Relaxed crystal structures

Al32BiAs31 (P-43m), relaxed in r2SCANh:
{"group": "P-43m", "cell": {"a": 11.376}, "sites": [["Bi", "1a", 0, 0, 0], ["As", "1b", 0.5, 0.5, 0.5], ["As", "3c", 0, 0.5, 0.5], ["As", "3d", 0.5, 0, 0], ["As", "12i", 0.253, 0.253, -0.0003], ["As", "12i", 0.2502, 0.2502, 0.5001], ["Al", "4e", 0.1343, 0.1343, 0.1343], ["Al", "4e", 0.625, 0.625, 0.625], ["Al", "12i", 0.3764, 0.3764, 0.1252], ["Al", "12i", 0.125, 0.125, 0.6245]]}

CuAl31As31I (R3m), relaxed in r2SCANh:
{"group": "R3m", "cell": {"a": 16.078, "c": 19.658}, "sites": [["I", "3a", 0, 0, 0.002], ["Cu", "3a", 0, 0, 0.1471], ["As", "3a", 0, 0, 0.5], ["As", "9b", 0.1664, -0.1664, 0.3337], ["As", "9b", -0.1661, 0.1661, 0.1664], ["As", "9b", 0.083, -0.083, 0.1661], ["As", "9b", -0.0835, 0.0835, -0.1685], ["As", "18c", 0.2515, -0.0014, 0.0014], ["As", "9b", -0.0829, 0.0829, 0.333], ["As", "9b", -0.25, 0.25, 0.0003], ["As", "18c", 0.417, 0.3329, -0.1666], ["Al", "9b", -0.0937, 0.0937, -0.0464], ["Al", "3a", 0, 0, 0.625], ["Al", "9b", -0.4165, 0.4165, -0.2087], ["Al", "9b", 0.0836, -0.0836, 0.2891], ["Al", "9b", -0.1675, 0.1675, -0.2088], ["Al", "18c", 0.4182, 0.0835, -0.0417], ["Al", "9b", -0.1657, 0.1657, 0.2909], ["Al", "9b", -0.2488, 0.2488, 0.1251], ["Al", "18c", 0.3357, 0.4194, -0.2057]]}

AuAl31As31I (R3m), relaxed in r2SCANh:
{"group": "R3m", "cell": {"a": 16.112, "c": 19.687}, "sites": [["I", "3a", 0, 0, -0.0017], ["Au", "3a", 0, 0, 0.1568], ["As", "3a", 0, 0, 0.5], ["As", "9b", 0.1668, -0.1668, 0.3345], ["As", "9b", -0.1662, 0.1662, 0.1665], ["As", "9b", 0.0883, -0.0883, 0.1681], ["As", "9b", -0.0835, 0.0835, -0.1686], ["As", "18c", 0.2517, -0.0012, 0.001], ["As", "9b", -0.0829, 0.0829, 0.333], ["As", "9b", -0.2501, 0.2501, 0.0003], ["As", "18c", 0.4172, 0.3321, -0.1666], ["Al", "9b", -0.0938, 0.0938, -0.0467], ["Al", "3a", 0, 0, 0.625], ["Al", "9b", -0.4165, 0.4165, -0.2087], ["Al", "9b", 0.0841, -0.0841, 0.2904], ["Al", "9b", -0.1673, 0.1673, -0.2084], ["Al", "18c", 0.4185, 0.0837, -0.0417], ["Al", "9b", -0.1657, 0.1657, 0.291], ["Al", "9b", -0.2489, 0.2489, 0.1251], ["Al", "18c", 0.335, 0.4166, -0.2062]]}

CuAl31As31At (R3m), relaxed in r2SCANh:
{"group": "R3m", "cell": {"a": 16.089, "c": 19.676}, "sites": [["At", "3a", 0, 0, 0.0056], ["Cu", "3a", 0, 0, 0.1532], ["As", "3a", 0, 0, 0.5], ["As", "9b", 0.1664, -0.1664, 0.3338], ["As", "9b", -0.1661, 0.1661, 0.1665], ["As", "9b", 0.0835, -0.0835, 0.1667], ["As", "9b", -0.0836, 0.0836, -0.1689], ["As", "18c", 0.2521, -0.0013, 0.0013], ["As", "9b", -0.0829, 0.0829, 0.3331], ["As", "9b", -0.2501, 0.2501, 0.0002], ["As", "18c", 0.417, 0.3329, -0.1666], ["Al", "9b", -0.0946, 0.0946, -0.0471], ["Al", "3a", 0, 0, 0.6249], ["Al", "9b", -0.4165, 0.4165, -0.2087], ["Al", "9b", 0.0837, -0.0837, 0.2895], ["Al", "9b", -0.1676, 0.1676, -0.2089], ["Al", "18c", 0.4185, 0.0835, -0.0417], ["Al", "9b", -0.1657, 0.1657, 0.2909], ["Al", "9b", -0.2488, 0.2488, 0.125], ["Al", "18c", 0.3355, 0.4191, -0.2057]]}

Al32As31I (P-43m), relaxed in r2SCANh:
{"group": "P-43m", "cell": {"a": 11.365}, "sites": [["I", "1a", 0, 0, 0], ["As", "1b", 0.5, 0.5, 0.5], ["As", "3c", 0, 0.5, 0.5], ["As", "3d", 0.5, 0, 0], ["As", "12i", 0.2527, 0.2527, -0.0025], ["As", "12i", 0.2502, 0.2502, 0.4999], ["Al", "4e", 0.146, 0.146, 0.146], ["Al", "4e", 0.6249, 0.6249, 0.6249], ["Al", "12i", 0.3764, 0.3764, 0.1258], ["Al", "12i", 0.1251, 0.1251, 0.6228]]}

MgAl26As26Te (F-43m), relaxed in r2SCANh:
{"group": "F-43m", "cell": {"a": 17.092}, "sites": [["Te", "4a", 0, 0, 0], ["Mg", "4d", 0.75, 0.75, 0.75], ["As", "48h", 0.1677, 0.1677, -0.0014], ["As", "24f", 0.3335, 0, 0], ["As", "16e", 0.3334, 0.3334, 0.3334], ["As", "16e", 0.6641, 0.6641, 0.6641], ["Al", "16e", 0.0909, 0.0909, 0.0909], ["Al", "16e", 0.4169, 0.4169, 0.4169], ["Al", "24g", 0.0833, 0.25, 0.25], ["Al", "48h", 0.9168, 0.9168, 0.7473]]}

ZnAl31As31Po (R3m), relaxed in r2SCANh:
{"group": "R3m", "cell": {"a": 16.087, "c": 19.703}, "sites": [["Po", "3a", 0, 0, -0.0002], ["Zn", "3a", 0, 0, 0.6247], ["As", "3a", 0, 0, 0.5], ["As", "9b", 0.1669, -0.1669, 0.3331], ["As", "9b", -0.1666, 0.1666, 0.1668], ["As", "9b", 0.0848, -0.0848, 0.1682], ["As", "9b", -0.0838, 0.0838, -0.1693], ["As", "18c", 0.2523, -0.0011, 0.0003], ["As", "9b", -0.0834, 0.0834, 0.3333], ["As", "9b", -0.2502, 0.2502, -0.0003], ["As", "18c", 0.4174, 0.3335, -0.1666], ["Al", "9b", -0.0928, 0.0928, -0.0467], ["Al", "3a", 0, 0, 0.1388], ["Al", "9b", -0.4155, 0.4155, -0.2083], ["Al", "9b", 0.0838, -0.0838, 0.293], ["Al", "9b", -0.1674, 0.1674, -0.2093], ["Al", "18c", 0.419, 0.0856, -0.0413], ["Al", "9b", -0.1662, 0.1662, 0.2911], ["Al", "9b", -0.2491, 0.2491, 0.1229], ["Al", "18c", 0.333, 0.4154, -0.2079]]}

CdAl31As31Po (R3m), relaxed in r2SCANh:
{"group": "R3m", "cell": {"a": 16.121, "c": 19.748}, "sites": [["Po", "3a", 0, 0, -0.0002], ["Cd", "3a", 0, 0, 0.6246], ["As", "3a", 0, 0, 0.4931], ["As", "9b", 0.1669, -0.1669, 0.3331], ["As", "9b", -0.1661, 0.1661, 0.1674], ["As", "9b", 0.0847, -0.0847, 0.1682], ["As", "9b", -0.0838, 0.0838, -0.1692], ["As", "18c", 0.2512, -0.002, 0.0004], ["As", "9b", -0.0836, 0.0836, 0.3325], ["As", "9b", -0.2456, 0.2456, 0.002], ["As", "18c", 0.4174, 0.3335, -0.1666], ["Al", "9b", -0.0928, 0.0928, -0.0466], ["Al", "3a", 0, 0, 0.1388], ["Al", "9b", -0.4161, 0.4161, -0.2096], ["Al", "9b", 0.0838, -0.0838, 0.293], ["Al", "9b", -0.1674, 0.1674, -0.2093], ["Al", "18c", 0.417, 0.0836, -0.0413], ["Al", "9b", -0.1662, 0.1662, 0.2911], ["Al", "9b", -0.2485, 0.2485, 0.1243], ["Al", "18c", 0.333, 0.4155, -0.2078]]}

ZnAl26As26Te (F-43m), relaxed in r2SCANh:
{"group": "F-43m", "cell": {"a": 17.057}, "sites": [["Te", "4a", 0, 0, 0], ["Zn", "4d", 0.75, 0.75, 0.75], ["As", "48h", 0.1677, 0.1677, -0.0014], ["As", "24f", 0.3335, 0, 0], ["As", "16e", 0.3334, 0.3334, 0.3334], ["As", "16e", 0.667, 0.667, 0.667], ["Al", "16e", 0.0909, 0.0909, 0.0909], ["Al", "16e", 0.417, 0.417, 0.417], ["Al", "24g", 0.0833, 0.25, 0.25], ["Al", "48h", 0.9161, 0.9161, 0.7473]]}

ZnAl31As31Po (R3m), relaxed in PBEsol:
{"group": "R3m", "cell": {"a": 16.102, "c": 19.722}, "sites": [["Po", "3a", 0, 0, -0.0003], ["Zn", "3a", 0, 0, 0.6247], ["As", "3a", 0, 0, 0.5009], ["As", "9b", 0.1669, -0.1669, 0.3331], ["As", "9b", -0.1666, 0.1666, 0.1668], ["As", "9b", 0.0849, -0.0849, 0.1681], ["As", "9b", -0.0837, 0.0837, -0.1695], ["As", "18c", 0.2524, -0.0013, 0.0004], ["As", "9b", -0.0833, 0.0833, 0.3333], ["As", "9b", -0.2508, 0.2508, -0.0006], ["As", "18c", 0.4175, 0.3335, -0.1665], ["Al", "9b", -0.0929, 0.0929, -0.0468], ["Al", "3a", 0, 0, 0.1389], ["Al", "9b", -0.4154, 0.4154, -0.2083], ["Al", "9b", 0.0838, -0.0838, 0.293], ["Al", "9b", -0.1674, 0.1674, -0.2093], ["Al", "18c", 0.419, 0.0857, -0.0412], ["Al", "9b", -0.1661, 0.1661, 0.2911], ["Al", "9b", -0.2491, 0.2491, 0.1228], ["Al", "18c", 0.3329, 0.4153, -0.2078]]}

ZnAl31As31Po (Cm), relaxed in r2SCANh:
{"group": "Cm", "cell": {"a": 16.086, "b": 16.089, "c": 11.374, "beta": 90.01}, "sites": [["Po", "2a", 0.0003, 0, -0.0012], ["Zn", "2a", 0.125, 0, 0.6232], ["As", "2a", 0.5004, 0, 0.5001], ["As", "2a", 0.5, 0, -0.0001], ["As", "4b", 0.2499, 0.2497, 0.5], ["As", "2a", 0.0002, 0, 0.5001], ["As", "4b", 0.2503, 0.2501, 0.0003], ["As", "2a", 0.2528, 0, -0.0018], ["As", "2a", -0.2527, 0, -0.0012], ["As", "4b", -0.0001, 0.2531, 0.0016], ["As", "4b", 0.126, 0.127, 0.2536], ["As", "4b", -0.1265, 0.1257, -0.2529], ["As", "4b", -0.1258, 0.1272, 0.2526], ["As", "4b", 0.1271, 0.1257, -0.2532], ["As", "2a", 0.2503, 0, 0.5002], ["As", "2a", -0.2504, 0, 0.5003], ["As", "4b", 0.0004, 0.25, 0.5], ["As", "4b", 0.3754, 0.1251, 0.25], ["As", "4b", 0.125, 0.3755, -0.2504], ["As", "4b", -0.375, 0.1249, 0.2504], ["As", "4b", -0.1252, 0.3754, -0.2503], ["Al", "2a", 0.1389, 0, 0.1389], ["Al", "2a", -0.1382, 0, 0.1387], ["Al", "4b", 0.0017, 0.1399, -0.1402], ["Al", "2a", 0.625, 0, 0.6248], ["Al", "2a", 0.3742, 0, 0.6227], ["Al", "4b", 0, 0.375, 0.3755], ["Al", "2a", 0.3763, 0, 0.1255], ["Al", "2a", -0.3765, 0, 0.1257], ["Al", "4b", -0.0001, 0.3766, -0.126], ["Al", "4b", 0.2517, 0.1238, 0.3777], ["Al", "4b", -0.1254, 0.2512, -0.3766], ["Al", "4b", -0.2509, 0.1257, 0.377], ["Al", "4b", 0.1257, 0.25, -0.3745], ["Al", "2a", -0.1237, 0, 0.6215], ["Al", "4b", -0.0004, 0.1234, 0.3777], ["Al", "4b", 0.3743, 0.2492, 0.1251], ["Al", "4b", 0.2496, 0.3742, -0.1253], ["Al", "4b", -0.3742, 0.2496, 0.1253], ["Al", "4b", -0.2508, 0.3737, -0.1262]]}
